Relaxed structures from a DFT study of Cd on Ru's site at the I1 stacking fault on (0001) in Ru (P63/mmc)

They can include metastable forms and reference structures, such as a clean host or a free molecule. Learned potentials proposed many of the starting structures, and made any amorphous part.

A guest at one site (CdRu131), relaxed in r2SCAN:
132
Lattice="8.1128 -4.6839 0 0 9.3679 0 -1.3521 0.7807 23.4827" pbc="T T T"
Ru 6.769 -3.908 2.101
Ru 2.71 -1.564 2.1
Ru 5.416 -1.566 2.101
Ru 1.358 0.777 2.118
Ru 4.061 0.777 2.1
Ru 6.768 0.777 2.105
Ru 0.008 3.118 2.101
Ru 2.711 3.118 2.098
Ru 5.414 3.119 2.103
Ru 1.358 5.462 2.103
Ru 4.063 5.46 2.105
Ru 0.007 7.803 2.098
Ru 4.063 -2.345 4.237
Ru 6.765 -2.344 4.244
Ru 2.712 -0.005 4.237
Ru 5.415 -0.004 4.237
Ru 1.359 2.341 4.238
Ru 4.063 2.34 4.247
Ru 6.765 2.337 4.237
Ru 0.006 4.682 4.236
Ru 2.711 4.682 4.237
Ru 5.413 4.68 4.236
Ru 1.358 7.021 4.247
Ru 0.004 9.363 4.238
Ru 5.418 -1.567 6.376
Ru 1.358 0.777 6.367
Ru 4.068 0.778 6.361
Ru 6.766 0.777 6.373
Ru 0.002 3.124 6.36
Ru 2.713 3.124 6.36
Ru 5.409 3.117 6.377
Ru 1.358 5.467 6.377
Ru 4.062 5.462 6.373
Ru 6.761 5.462 6.36
Ru 0.003 7.798 6.36
Ru 2.713 7.798 6.361
Ru 2.726 -0.013 8.428
Ru 1.357 2.363 8.427
Ru -0.016 9.353 8.427
Ru 4.061 -2.343 8.477
Ru 6.774 -2.35 8.49
Ru 5.412 -0.004 8.477
Ru 4.051 2.335 8.49
Ru 6.764 2.34 8.476
Ru 0.006 4.68 8.475
Ru 2.708 4.682 8.476
Ru 5.415 4.68 8.475
Ru 1.355 7.034 8.49
Ru 5.409 -1.561 10.656
Cd 1.352 0.781 10.656
Ru 4.149 0.782 10.659
Ru 6.759 0.778 10.656
Ru 5.409 3.123 10.656
Ru -0.045 3.204 10.654
Ru 2.753 3.207 10.656
Ru 1.352 5.465 10.656
Ru 4.058 5.467 10.656
Ru 6.668 5.463 10.654
Ru -0.049 7.722 10.656
Ru 2.749 7.725 10.659
Ru 5.405 -3.119 12.836
Ru 4.043 -0.773 12.823
Ru 6.756 -0.78 12.836
Ru 5.402 1.565 12.838
Ru 1.349 3.895 12.823
Ru 4.053 3.906 12.837
Ru 6.766 3.91 12.823
Ru -0.004 6.247 12.837
Ru 2.698 6.249 12.838
Ru -0.022 1.574 12.885
Ru 2.72 1.576 12.886
Ru 1.347 8.566 12.886
Ru 5.399 -1.556 14.937
Ru 1.346 0.784 14.946
Ru 6.755 0.784 14.94
Ru 5.408 3.128 14.936
Ru 1.347 5.462 14.936
Ru 4.051 5.468 14.94
Ru 4.056 0.783 14.953
Ru -0.008 3.131 14.952
Ru 2.701 3.131 14.953
Ru 6.749 5.468 14.952
Ru -0.009 7.805 14.953
Ru 2.702 7.806 14.953
Ru 5.402 -3.119 17.076
Ru 4.052 -0.778 17.069
Ru 6.754 -0.777 17.076
Ru -0.008 1.566 17.076
Ru 2.7 1.567 17.075
Ru 5.404 1.565 17.077
Ru 1.347 3.908 17.066
Ru 4.052 3.908 17.076
Ru 6.754 3.906 17.066
Ru -0.006 6.247 17.076
Ru 2.698 6.247 17.077
Ru 1.346 8.588 17.075
Ru 6.756 -3.9 19.213
Ru 2.696 -1.556 19.212
Ru 5.401 -1.557 19.212
Ru 1.346 0.784 19.195
Ru 4.048 0.785 19.212
Ru 6.754 0.785 19.208
Ru -0.006 3.125 19.213
Ru 2.697 3.126 19.215
Ru 5.403 3.127 19.21
Ru 1.346 5.467 19.21
Ru 4.049 5.468 19.208
Ru -0.007 7.811 19.215
Ru 5.407 -3.122 21.334
Ru 1.35 -0.779 21.339
Ru 4.054 -0.779 21.334
Ru 6.759 -0.78 21.334
Ru -0.001 1.562 21.342
Ru 2.702 1.563 21.339
Ru 5.406 1.562 21.337
Ru 1.35 3.904 21.333
Ru 4.054 3.904 21.335
Ru 6.759 3.904 21.333
Ru -0.002 6.247 21.335
Ru 2.702 6.247 21.337
Ru 2.706 -1.562 23.462
Ru 5.411 -1.563 23.462
Ru -1.35 0.779 23.457
Ru 1.353 0.78 23.454
Ru 4.058 0.78 23.462
Ru 0.002 3.121 23.457
Ru 2.706 3.122 23.463
Ru 5.411 3.122 23.461
Ru -1.35 5.463 23.459
Ru 1.354 5.463 23.461
Ru 4.059 5.464 23.459
Ru 0.002 7.806 23.463

A guest at one site (CdRu131), relaxed in r2SCAN:
132
Lattice="8.1128 -4.6839 0 0 9.3679 0 -1.3521 0.7807 23.4827" pbc="T T T"
Ru 6.77 -3.908 2.109
Ru 2.712 -1.566 2.096
Ru 5.416 -1.565 2.097
Ru 1.359 0.774 2.102
Ru 4.063 0.777 2.11
Ru 6.768 0.776 2.097
Ru 0.005 3.119 2.101
Ru 2.713 3.12 2.102
Ru 5.416 3.119 2.096
Ru 1.361 5.459 2.109
Ru 4.063 5.461 2.097
Ru 0.007 7.802 2.097
Ru 4.062 -2.346 4.236
Ru 6.759 -2.347 4.227
Ru 2.716 -0.01 4.228
Ru 5.411 -0.002 4.243
Ru 1.359 2.338 4.248
Ru 4.071 2.337 4.228
Ru 6.767 2.339 4.236
Ru 0.004 4.688 4.227
Ru 2.713 4.688 4.227
Ru 5.417 4.682 4.244
Ru 1.358 7.019 4.244
Ru 0 9.358 4.227
Ru 1.356 0.755 6.315
Ru -0.012 3.13 6.312
Ru 2.728 3.132 6.315
Ru 6.775 -3.902 6.375
Ru 5.409 -1.564 6.366
Ru 4.053 0.783 6.375
Ru 6.763 0.782 6.366
Ru 5.42 3.12 6.366
Ru 1.358 5.452 6.375
Ru 4.066 5.467 6.366
Ru 0.003 7.797 6.366
Ru 2.713 7.798 6.366
Ru 4.06 -2.344 8.485
Ru 6.715 -2.347 8.484
Ru 2.735 -0.045 8.487
Ru 5.412 -0.002 8.48
Ru 4.11 2.338 8.487
Ru 6.764 2.339 8.485
Ru -0.018 4.726 8.484
Ru 2.731 4.728 8.483
Ru 5.413 4.681 8.481
Ru 1.357 7.023 8.481
Ru -0.025 9.322 8.483
Cd 1.357 2.339 8.557
Ru 6.778 -3.898 10.644
Ru 4.044 0.788 10.646
Ru 1.356 5.447 10.644
Ru 5.421 -1.546 10.669
Ru 1.347 0.688 10.746
Ru 6.753 0.762 10.669
Ru 5.395 3.134 10.67
Ru -0.072 3.164 10.747
Ru 2.782 3.173 10.746
Ru 4.059 5.449 10.669
Ru 0.014 7.812 10.669
Ru 2.688 7.812 10.67
Ru 4.054 -0.777 12.837
Ru 6.749 -0.774 12.832
Ru -0.009 1.559 12.833
Ru 2.704 1.561 12.831
Ru 5.404 1.562 12.837
Ru 1.35 3.912 12.833
Ru 4.061 3.91 12.834
Ru 6.756 3.908 12.838
Ru -0.001 6.248 12.837
Ru 2.698 6.247 12.838
Ru 5.405 6.245 12.837
Ru 1.348 8.58 12.834
Ru 6.757 -3.898 14.933
Ru 2.7 -1.558 14.944
Ru 5.402 -1.561 14.94
Ru 1.348 0.788 14.946
Ru 4.048 0.786 14.934
Ru 6.758 0.786 14.94
Ru -0.006 3.126 14.948
Ru 2.696 3.123 14.946
Ru 5.404 3.125 14.944
Ru 1.346 5.465 14.933
Ru 4.051 5.471 14.942
Ru -0.008 7.808 14.942
Ru 5.403 -3.12 17.077
Ru 1.345 -0.777 17.066
Ru 4.052 -0.776 17.073
Ru 6.755 -0.778 17.067
Ru -0.008 1.565 17.072
Ru 2.7 1.564 17.076
Ru 5.402 1.562 17.073
Ru 1.345 3.908 17.072
Ru 4.05 3.908 17.066
Ru 6.753 3.909 17.073
Ru -0.005 6.248 17.077
Ru 2.696 6.249 17.073
Ru 2.697 -1.556 19.207
Ru 5.402 -1.557 19.206
Ru 1.345 0.785 19.207
Ru 4.049 0.785 19.203
Ru 6.754 0.784 19.206
Ru -0.007 3.127 19.215
Ru 2.697 3.127 19.207
Ru 5.401 3.127 19.207
Ru 1.345 5.47 19.204
Ru 4.049 5.468 19.207
Ru 6.753 5.468 19.204
Ru -0.007 7.811 19.207
Ru 5.407 -3.122 21.334
Ru 1.35 -0.778 21.329
Ru 4.054 -0.779 21.333
Ru 6.759 -0.78 21.325
Ru -0.003 1.562 21.327
Ru 2.703 1.562 21.333
Ru 5.406 1.562 21.333
Ru 1.35 3.905 21.327
Ru 4.053 3.904 21.329
Ru 6.758 3.906 21.332
Ru -0.001 6.246 21.334
Ru 2.701 6.247 21.332
Ru 2.706 -1.562 23.457
Ru 5.413 -1.563 23.452
Ru -1.35 0.781 23.45
Ru 1.353 0.781 23.454
Ru 4.056 0.781 23.455
Ru 0.003 3.121 23.471
Ru 2.704 3.121 23.454
Ru 5.411 3.121 23.457
Ru -1.348 5.461 23.452
Ru 1.353 5.462 23.45
Ru 4.06 5.464 23.456
Ru 0.003 7.804 23.456

A guest at one site (CdRu131), relaxed in r2SCAN:
132
Lattice="8.1128 -4.6839 0 0 9.3679 0 -1.3521 0.7807 23.4827" pbc="T T T"
Ru 5.418 -1.567 2.102
Ru 1.359 0.777 2.108
Ru 4.074 0.779 2.091
Ru 6.769 0.776 2.096
Ru 0 3.127 2.091
Ru 2.719 3.126 2.089
Ru 5.413 3.116 2.102
Ru 1.36 5.464 2.102
Ru 4.065 5.46 2.096
Ru 6.757 5.462 2.091
Ru 0.004 7.792 2.089
Ru 2.715 7.792 2.091
Ru 4.067 -2.347 4.236
Ru 6.771 -2.348 4.247
Ru 2.739 -0.02 4.168
Ru 5.418 -0.006 4.236
Ru 4.057 2.337 4.247
Ru 6.763 2.336 4.236
Ru 1.359 2.37 4.166
Ru 0.007 4.685 4.236
Ru 2.711 4.686 4.236
Ru 5.411 4.678 4.236
Ru 1.357 7.028 4.247
Ru -0.021 9.348 4.166
Ru 5.413 -1.564 6.382
Cd 1.358 0.777 6.359
Ru 4.112 0.778 6.382
Ru 6.767 0.777 6.38
Ru 5.417 3.12 6.381
Ru -0.018 3.16 6.381
Ru 2.736 3.16 6.381
Ru 1.359 5.459 6.381
Ru 4.063 5.461 6.38
Ru 6.719 5.462 6.381
Ru -0.017 7.761 6.381
Ru 2.734 7.76 6.382
Ru 4.068 -2.346 8.499
Ru 6.767 -2.346 8.486
Ru 5.418 -0.008 8.499
Ru 4.059 2.339 8.485
Ru 6.76 2.336 8.498
Ru 0.006 4.688 8.498
Ru 2.709 4.688 8.498
Ru 5.408 4.677 8.498
Ru 1.356 7.026 8.485
Ru 2.727 -0.013 8.562
Ru 1.358 2.362 8.561
Ru -0.014 9.353 8.561
Ru 2.717 -1.559 10.672
Ru 5.405 -1.559 10.663
Ru 1.353 0.78 10.65
Ru 4.061 0.768 10.672
Ru 6.762 0.781 10.669
Ru 0.008 3.139 10.673
Ru 2.698 3.135 10.674
Ru 5.413 3.127 10.661
Ru 6.75 5.45 10.673
Ru 1.35 5.458 10.661
Ru 4.057 5.463 10.669
Ru -0.014 7.806 10.674
Ru 5.403 -3.119 12.836
Ru 4.052 -0.778 12.835
Ru 6.755 -0.778 12.836
Ru -0.009 1.566 12.839
Ru 2.702 1.566 12.839
Ru 5.405 1.566 12.837
Ru 1.349 3.905 12.835
Ru 4.054 3.906 12.837
Ru 6.757 3.905 12.835
Ru -0.003 6.246 12.837
Ru 2.698 6.246 12.837
Ru 1.347 8.587 12.839
Ru 6.756 -3.897 14.94
Ru 2.697 -1.558 14.94
Ru 5.405 -1.559 14.941
Ru 1.345 0.785 14.933
Ru 4.05 0.785 14.94
Ru 6.754 0.785 14.941
Ru -0.007 3.124 14.94
Ru 2.699 3.126 14.943
Ru 5.401 3.126 14.94
Ru 1.346 5.469 14.94
Ru 4.05 5.468 14.941
Ru -0.006 7.81 14.943
Ru 5.402 -3.119 17.068
Ru 1.345 -0.776 17.069
Ru 4.05 -0.777 17.066
Ru 6.754 -0.777 17.068
Ru -0.004 1.564 17.078
Ru 2.697 1.565 17.069
Ru 5.403 1.564 17.068
Ru 1.345 3.907 17.066
Ru 4.049 3.907 17.068
Ru 6.754 3.907 17.066
Ru -0.007 6.25 17.068
Ru 2.699 6.248 17.068
Ru 6.754 -3.899 19.2
Ru 2.696 -1.557 19.203
Ru 5.401 -1.557 19.203
Ru 1.345 0.785 19.199
Ru 4.048 0.785 19.203
Ru 6.754 0.785 19.204
Ru -0.007 3.126 19.2
Ru 2.697 3.126 19.205
Ru 5.401 3.126 19.202
Ru 1.345 5.469 19.202
Ru 4.049 5.468 19.204
Ru -0.007 7.811 19.205
Ru 5.407 -3.122 21.324
Ru 1.35 -0.777 21.325
Ru 4.055 -0.78 21.327
Ru 6.76 -0.78 21.324
Ru -0.002 1.563 21.34
Ru 2.7 1.562 21.325
Ru 5.406 1.563 21.329
Ru 1.349 3.904 21.323
Ru 4.053 3.905 21.328
Ru 6.759 3.905 21.323
Ru -0.003 6.247 21.328
Ru 2.702 6.246 21.329
Ru 2.707 -1.563 23.451
Ru 5.412 -1.563 23.457
Ru 1.355 0.779 23.454
Ru 4.059 0.779 23.451
Ru 0.002 3.123 23.454
Ru 2.705 3.12 23.458
Ru 5.41 3.12 23.452
Ru -1.35 5.464 23.452
Ru 1.355 5.465 23.452
Ru 4.058 5.463 23.452
Ru 6.761 5.463 23.454
Ru 0.003 7.807 23.458

A guest at one site (CdRu131), relaxed in r2SCAN:
132
Lattice="8.1128 -4.6839 0 0 9.3679 0 -1.3521 0.7807 23.4827" pbc="T T T"
Ru 5.415 -1.565 2.107
Cd 1.361 0.776 2.116
Ru 4.118 0.778 2.109
Ru 6.769 0.776 2.108
Ru 5.418 3.119 2.107
Ru -0.02 3.162 2.107
Ru 2.742 3.163 2.108
Ru 1.36 5.458 2.107
Ru 4.064 5.46 2.108
Ru 6.717 5.462 2.107
Ru -0.016 7.754 2.108
Ru 2.737 7.755 2.109
Ru 6.773 -2.349 4.247
Ru 4.057 2.336 4.247
Ru 1.358 7.029 4.247
Ru 4.067 -2.347 4.26
Ru 2.738 -0.019 4.324
Ru 5.418 -0.007 4.26
Ru 6.764 2.337 4.259
Ru 1.36 2.369 4.322
Ru 0.008 4.684 4.26
Ru 2.71 4.684 4.259
Ru 5.413 4.677 4.26
Ru -0.02 9.347 4.322
Ru 5.418 -1.567 6.384
Ru 1.357 0.778 6.384
Ru 4.072 0.781 6.399
Ru 6.767 0.777 6.391
Ru -0.001 3.125 6.398
Ru 2.718 3.124 6.4
Ru 5.412 3.117 6.383
Ru 1.358 5.465 6.383
Ru 4.063 5.461 6.391
Ru 6.758 5.465 6.398
Ru 0.005 7.794 6.4
Ru 2.712 7.793 6.399
Ru 4.062 -2.344 8.496
Ru 6.766 -2.345 8.491
Ru 2.709 -0.003 8.495
Ru 5.413 -0.003 8.496
Ru 1.357 2.342 8.497
Ru 4.061 2.34 8.49
Ru 6.764 2.339 8.496
Ru 0.005 4.682 8.497
Ru 2.709 4.683 8.496
Ru 5.412 4.681 8.497
Ru 1.356 7.023 8.49
Ru 0.002 9.364 8.497
Ru 1.354 0.78 10.646
Ru 2.704 -1.557 10.666
Ru 5.412 -1.564 10.666
Ru 4.052 0.779 10.666
Ru 6.761 0.781 10.659
Ru 0.002 3.126 10.667
Ru 2.703 3.121 10.671
Ru 5.408 3.125 10.662
Ru 1.35 5.464 10.662
Ru 4.057 5.464 10.659
Ru 6.759 5.461 10.667
Ru 0 7.809 10.671
Ru 5.404 -3.12 12.828
Ru 4.052 -0.778 12.826
Ru 6.756 -0.778 12.828
Ru -0.003 1.563 12.834
Ru 2.699 1.565 12.829
Ru 5.404 1.563 12.828
Ru 1.349 3.906 12.827
Ru 4.051 3.906 12.828
Ru 6.757 3.905 12.827
Ru -0.005 6.249 12.828
Ru 2.7 6.248 12.828
Ru 1.346 8.59 12.829
Ru 6.756 -3.899 14.927
Ru 2.697 -1.558 14.931
Ru 5.402 -1.558 14.933
Ru 1.345 0.785 14.926
Ru 4.05 0.785 14.931
Ru 6.754 0.785 14.931
Ru -0.006 3.125 14.927
Ru 2.697 3.125 14.934
Ru 5.402 3.125 14.93
Ru 1.347 5.469 14.93
Ru 4.05 5.468 14.931
Ru -0.006 7.811 14.934
Ru 5.403 -3.12 17.056
Ru 1.345 -0.775 17.057
Ru 4.051 -0.777 17.058
Ru 6.756 -0.778 17.056
Ru -0.006 1.565 17.075
Ru 2.695 1.565 17.057
Ru 5.402 1.565 17.062
Ru 1.345 3.906 17.054
Ru 4.048 3.907 17.06
Ru 6.755 3.908 17.054
Ru 2.698 6.249 17.062
Ru -0.007 6.25 17.06
Ru 2.697 -1.557 19.194
Ru 5.401 -1.557 19.202
Ru 1.346 0.784 19.196
Ru 4.049 0.785 19.194
Ru 6.753 0.786 19.194
Ru -0.007 3.129 19.197
Ru 2.696 3.127 19.203
Ru 5.401 3.126 19.194
Ru 1.345 5.47 19.194
Ru 4.048 5.469 19.194
Ru 6.752 5.468 19.197
Ru -0.008 7.812 19.203
Ru 4.056 -0.78 21.33
Ru 6.753 -0.772 21.314
Ru -0.002 1.563 21.329
Ru 2.711 1.565 21.315
Ru 5.407 1.562 21.323
Ru 1.357 3.911 21.314
Ru 4.051 3.903 21.329
Ru 6.756 3.895 21.314
Ru 2.702 6.246 21.323
Ru 5.397 6.248 21.314
Ru -0.003 6.25 21.329
Ru 1.352 8.58 21.315
Ru 2.71 -1.564 23.449
Ru 1.378 0.766 23.388
Ru 4.062 0.777 23.449
Ru 0.003 3.149 23.389
Ru 5.406 3.119 23.449
Ru 6.739 5.449 23.389
Ru -1.349 5.468 23.449
Ru 1.354 5.468 23.449
Ru 4.055 5.46 23.449
Ru 5.417 -1.566 23.46
Ru 2.7 3.118 23.462
Ru 0.002 7.812 23.462

A guest at one site (CdRu131), relaxed in r2SCAN:
132
Lattice="8.1128 -4.6839 0 0 9.3679 0 -1.3521 0.7807 23.4827" pbc="T T T"
Ru 2.707 -1.563 2.107
Ru 5.412 -1.565 2.119
Ru 4.067 0.779 2.121
Ru 6.769 0.772 2.12
Ru 0.008 3.112 2.107
Ru 2.716 3.12 2.12
Ru 5.421 3.121 2.107
Ru 1.359 5.456 2.121
Ru 4.062 5.464 2.119
Ru 6.742 -3.893 2.184
Ru 1.386 0.792 2.185
Ru 0.007 7.772 2.185
Ru 0.007 -0.004 4.248
Ru 4.061 -2.344 4.254
Ru 6.764 -2.337 4.266
Ru 2.721 -0.005 4.266
Ru 5.414 -0.004 4.258
Ru 1.362 2.348 4.267
Ru 4.066 2.34 4.252
Ru 6.761 2.331 4.267
Ru 0.007 4.677 4.252
Ru 2.71 4.681 4.258
Ru 5.406 4.678 4.266
Ru 1.365 7.014 4.266
Ru 6.766 -3.906 6.388
Ru 2.712 -1.566 6.384
Ru 5.415 -1.564 6.39
Ru 1.36 0.778 6.388
Ru 4.064 0.777 6.39
Ru 6.766 0.776 6.39
Ru 0.007 3.119 6.382
Ru 2.711 3.12 6.39
Ru 5.415 3.119 6.382
Ru 1.36 5.46 6.39
Ru 4.062 5.46 6.39
Ru 0.007 7.801 6.388
Ru 4.06 -2.344 8.494
Ru 6.766 -2.347 8.495
Ru 0.005 -0.003 8.48
Ru 2.708 -0.001 8.495
Ru 5.414 -0.003 8.492
Ru 1.356 2.339 8.495
Ru 4.063 2.34 8.493
Ru 6.765 2.34 8.495
Ru 0.005 4.68 8.493
Ru 2.709 4.681 8.492
Ru 5.416 4.682 8.495
Ru 1.355 7.023 8.495
Ru 6.758 -3.902 10.674
Ru 2.708 -1.564 10.656
Ru 5.407 -1.566 10.658
Ru 1.354 0.787 10.661
Ru 4.054 0.781 10.658
Ru 6.762 0.788 10.657
Ru 0.005 3.12 10.657
Ru 2.699 3.118 10.657
Ru 5.413 3.12 10.657
Ru 1.35 5.467 10.658
Ru 4.06 5.469 10.658
Ru -0.005 7.802 10.661
Ru 5.407 -3.122 12.821
Ru 1.348 -0.778 12.824
Ru 4.052 -0.778 12.825
Ru 6.757 -0.777 12.826
Ru -0.004 1.564 12.822
Ru 2.699 1.563 12.824
Ru 5.404 1.563 12.825
Ru 1.348 3.907 12.825
Ru 4.051 3.905 12.826
Ru 6.756 3.905 12.822
Ru -0.004 6.249 12.824
Ru 2.7 6.248 12.825
Ru 6.755 -3.9 14.94
Ru 2.697 -1.557 14.927
Ru 5.404 -1.559 14.922
Ru 1.344 0.783 14.924
Ru 4.051 0.784 14.929
Ru 6.755 0.783 14.927
Ru -0.007 3.125 14.923
Ru 2.699 3.127 14.927
Ru 5.403 3.127 14.923
Ru 1.346 5.468 14.929
Ru 4.052 5.467 14.922
Ru -0.006 7.812 14.924
Ru 5.4 -3.118 17.058
Ru 1.345 -0.777 17.063
Ru 4.05 -0.777 17.055
Ru 6.755 -0.779 17.064
Ru -0.004 1.567 17.057
Ru 2.698 1.565 17.055
Ru 5.402 1.564 17.055
Ru 1.346 3.908 17.055
Ru 4.052 3.907 17.064
Ru 6.754 3.904 17.057
Ru -0.007 6.249 17.055
Ru 2.698 6.249 17.055
Ru 6.754 -3.899 19.202
Ru 2.693 -1.555 19.2
Ru 5.399 -1.547 19.186
Ru 1.354 0.782 19.186
Ru 4.048 0.785 19.193
Ru 6.753 0.782 19.201
Ru -0.005 3.137 19.186
Ru 2.7 3.129 19.201
Ru 5.394 3.12 19.186
Ru 1.344 5.469 19.193
Ru 4.039 5.466 19.186
Ru 0 7.804 19.186
Ru 5.382 -3.107 21.259
Ru 1.343 -0.775 21.335
Ru 4.048 -0.776 21.321
Ru 6.759 -0.786 21.334
Ru 0.021 1.579 21.258
Ru 2.705 1.565 21.321
Ru 5.405 1.558 21.321
Ru 1.353 3.908 21.321
Ru 4.06 3.907 21.334
Ru 6.756 3.876 21.258
Ru -0.003 6.243 21.321
Ru 2.697 6.25 21.321
Ru 2.707 -1.563 23.462
Ru 5.386 -1.517 23.46
Cd -1.35 0.78 23.464
Ru 1.404 0.78 23.463
Ru 4.058 0.78 23.462
Ru 2.705 3.121 23.461
Ru 5.383 3.078 23.462
Ru 0.026 3.167 23.462
Ru -1.351 5.465 23.461
Ru 1.354 5.464 23.462
Ru 4.007 5.462 23.46
Ru 0.027 7.762 23.463
